Relaxed surfaces of Zr4CuPdGe4P2S2 (P-4m2)

Miller indices refer to the conventional cell with roughly a = 3.7 Å, c = 17.4 Å. A slab's termination, or an adsorbate's site, needn't be the most stable one. Unless it was free, the lattice is the bulk crystal's, which may come from another functional.

A (001) slab (1 Cu, 4 Ge, 2 P, 1 Pd, 2 S and 4 Zr atoms), relaxed in r2SCAN:
14
Lattice="3.652 0 0 0 3.652 0 0 0 30.7566" pbc="T T F"
S 1.826 0 7.441
Zr 0 1.826 8.362
Ge 0 0 10.569
Ge 1.826 1.826 10.562
Zr 1.826 0 12.806
P 0 1.826 13.702
Cu 0 0 15.378
Pd 1.826 1.826 15.378
P 1.826 0 17.054
Zr 0 1.826 17.95
Ge 0 0 20.187
Ge 1.826 1.826 20.195
Zr 1.826 0 22.395
S 0 1.826 23.316

A (001) slab with H added as an adsorbate (2 Cu, 8 Ge, 1 H, 4 P, 2 Pd, 4 S and 8 Zr atoms), relaxed in r2SCAN with the first 20 atoms held:
29
Lattice="3.652 3.652 0 -3.652 3.652 0 0 0 30.7566" pbc="T T F"
S -1.826 3.652 6.191
S 1.826 3.652 6.191
Zr 0 1.826 7.112
Zr 0 5.478 7.112
Ge 0 0 9.319
Ge -1.826 1.826 9.312
Ge 1.826 1.826 9.312
Ge 0 3.652 9.319
Zr -1.826 3.652 11.556
Zr 1.826 3.652 11.556
P 0 1.826 12.452
P 0 5.478 12.452
Cu 0 0 14.128
Pd -1.826 1.826 14.128
Pd 1.826 1.826 14.128
Cu 0 3.652 14.128
P -1.826 3.652 15.804
P 1.826 3.652 15.804
Zr 0 1.826 16.7
Zr 0 5.478 16.7
Ge 1.823 1.826 18.789
Ge -1.826 1.826 18.968
Ge -0.003 3.653 18.977
Ge 3.649 3.65 18.977
H -1.822 5.478 20.457
Zr -1.829 3.598 21.197
Zr 1.823 3.706 21.197
S -0.052 1.826 22.197
S 0.041 5.478 22.197

A (001) slab with H added as an adsorbate (2 Cu, 8 Ge, 1 H, 4 P, 2 Pd, 4 S and 8 Zr atoms), relaxed in r2SCAN with the first 20 atoms held:
29
Lattice="3.652 3.652 0 -3.652 3.652 0 0 0 30.7566" pbc="T T F"
S -1.826 3.652 6.191
S 1.826 3.652 6.191
Zr 0 1.826 7.112
Zr 0 5.478 7.112
Ge 0 0 9.319
Ge -1.826 1.826 9.312
Ge 1.826 1.826 9.312
Ge 0 3.652 9.319
Zr -1.826 3.652 11.556
Zr 1.826 3.652 11.556
P 0 1.826 12.452
P 0 5.478 12.452
Cu 0 0 14.128
Pd -1.826 1.826 14.128
Pd 1.826 1.826 14.128
Cu 0 3.652 14.128
P -1.826 3.652 15.804
P 1.826 3.652 15.804
Zr 0 1.826 16.7
Zr 0 5.478 16.7
Ge -0.001 0.002 18.937
Ge -1.826 1.829 18.942
Ge 1.824 1.829 18.942
Ge -0.001 3.654 18.937
Zr -1.829 3.657 21.088
Zr 1.824 3.657 21.088
S -0.003 1.832 22.072
S -0.002 5.484 22.145
H -0.005 1.834 23.423

A (001) slab with CO added as an adsorbate (1 C, 2 Cu, 8 Ge, 1 O, 4 P, 2 Pd, 4 S and 8 Zr atoms), relaxed in r2SCAN with the first 20 atoms held:
30
Lattice="3.652 3.652 0 -3.652 3.652 0 0 0 30.7566" pbc="T T F"
S -1.826 3.652 6.191
S 1.826 3.652 6.191
Zr 0 1.826 7.112
Zr 0 5.478 7.112
Ge 0 0 9.319
Ge -1.826 1.826 9.312
Ge 1.826 1.826 9.312
Ge 0 3.652 9.319
Zr -1.826 3.652 11.556
Zr 1.826 3.652 11.556
P 0 1.826 12.452
P 0 5.478 12.452
Cu 0 0 14.128
Pd -1.826 1.826 14.128
Pd 1.826 1.826 14.128
Cu 0 3.652 14.128
P -1.826 3.652 15.804
P 1.826 3.652 15.804
Zr 0 1.826 16.7
Zr 0 5.478 16.7
Ge 0.007 3.652 18.945
Ge 3.649 3.651 18.946
Ge 1.827 1.83 18.952
Ge 1.828 5.473 18.952
Zr -1.823 3.651 21.178
Zr 1.829 3.652 21.163
S 0.004 1.825 22.085
S 0.004 5.477 22.085
C -1.821 3.651 23.584
O -1.819 3.65 24.713

A (001) slab with CO added as an adsorbate (1 C, 2 Cu, 8 Ge, 1 O, 4 P, 2 Pd, 4 S and 8 Zr atoms), relaxed in r2SCAN with the first 20 atoms held:
30
Lattice="3.652 3.652 0 -3.652 3.652 0 0 0 30.7566" pbc="T T F"
S -1.826 3.652 6.191
S 1.826 3.652 6.191
Zr 0 1.826 7.112
Zr 0 5.478 7.112
Ge 0 0 9.319
Ge -1.826 1.826 9.312
Ge 1.826 1.826 9.312
Ge 0 3.652 9.319
Zr -1.826 3.652 11.556
Zr 1.826 3.652 11.556
P 0 1.826 12.452
P 0 5.478 12.452
Cu 0 0 14.128
Pd -1.826 1.826 14.128
Pd 1.826 1.826 14.128
Cu 0 3.652 14.128
P -1.826 3.652 15.804
P 1.826 3.652 15.804
Zr 0 1.826 16.7
Zr 0 5.478 16.7
Ge 1.825 1.826 18.95
Ge -0.002 3.652 18.943
Ge 3.65 3.652 18.943
Ge 1.824 5.478 18.949
Zr -1.829 3.652 21.156
Zr 1.822 3.652 21.156
S -0.005 1.824 22.079
S -0.004 5.477 22.079
O -1.82 3.542 25.105
C -1.819 2.482 25.488
